Relaxed point defects in Ti3MoC3 (Cmcm)

Each is one defect in a periodic cell, named by the atoms that it adds and removes. Nearby atoms may have rearranged, and its site needn't be the most stable one. Unless it was free, the lattice is the bulk crystal's, which may come from another functional.

Se in place of one C atom (C35Mo12SeTi36), relaxed in r2SCAN:
84
Lattice="0 8.4305 4.3205 -8.6499 0 4.3205 4.325 -4.2152 8.641" pbc="T T T"
Ti -0.001 1.063 1.105
Ti 0 -0.998 3.249
Mo -0.004 3.269 3.246
Ti -2.067 1.076 3.252
C 0.001 1.109 3.254
C -2.173 3.152 3.257
Ti -2.066 -1.068 5.403
C -0.007 -1.098 5.409
Ti 2.056 -1.065 5.405
Mo -4.319 0.89 5.408
Ti 0.002 1.01 5.409
C -6.479 1.051 5.413
C -2.163 1.053 5.406
Ti -6.363 3.116 5.401
C -4.307 3.092 5.395
Ti -2.257 3.138 5.397
Mo -0.001 5.119 5.411
Ti -4.31 5.207 5.398
C -2.16 5.268 5.401
Ti -2.077 7.358 5.421
C -0.004 7.333 5.462
C 2.15 3.173 7.548
Mo -0.01 3.309 7.505
C -4.326 5.332 7.549
Ti 2.249 -3.133 7.567
C 2.148 -1.058 7.552
C -6.488 -1.047 7.566
C -2.163 -1.047 7.56
Ti -0.002 -1.003 7.56
Mo -4.322 -0.897 7.56
Ti -6.58 1.075 7.57
Ti -2.065 1.078 7.558
C 0.001 1.116 7.56
Ti 2.064 1.078 7.564
C -6.474 3.155 7.569
Ti -4.323 3.202 7.552
C -2.157 3.166 7.555
Ti -6.386 5.293 7.55
Ti -2.263 5.296 7.558
C -6.476 7.386 7.571
C -2.164 7.381 7.564
Mo -4.316 7.531 7.608
Mo 0.019 -3.272 9.731
C 2.162 -3.165 9.731
C -2.167 -3.147 9.718
Ti -2.063 -1.066 9.721
C -0.01 -1.107 9.722
Ti 2.042 -1.092 9.725
Mo -4.322 0.906 9.708
Ti -0.015 0.997 9.72
C 2.181 1.029 9.72
C -6.478 1.055 9.723
C -2.168 1.055 9.717
Ti -6.394 3.147 9.699
C -4.32 3.118 9.662
Ti -2.245 3.147 9.7
Ti 1.97 3.214 9.714
Mo -0.026 5.163 9.716
C -6.496 5.275 9.713
Ti -4.326 5.263 9.696
C -2.166 5.275 9.71
C 2.161 5.285 9.717
Ti -6.579 7.36 9.741
Ti -4.324 3.248 11.709
C -4.326 -3.11 11.897
Ti -2.249 -3.134 11.89
C -2.149 -1.06 11.871
Mo -4.327 -0.953 11.883
Ti 0.001 -1.013 11.883
Ti -2.065 1.073 11.886
C 0 1.112 11.88
Ti 2.065 1.074 11.875
C -2.155 3.172 11.866
C 2.153 3.169 11.894
Mo 0.001 3.293 11.874
Ti -6.396 5.304 11.871
C -4.326 5.332 11.864
Ti -2.257 5.305 11.871
Mo -4.324 0.49 14.049
C -2.178 1.025 14.039
Se -4.325 2.935 14.042
Ti -1.971 3.217 14.039
Ti -4.326 5.406 14.034
Ti -4.325 3.25 16.374
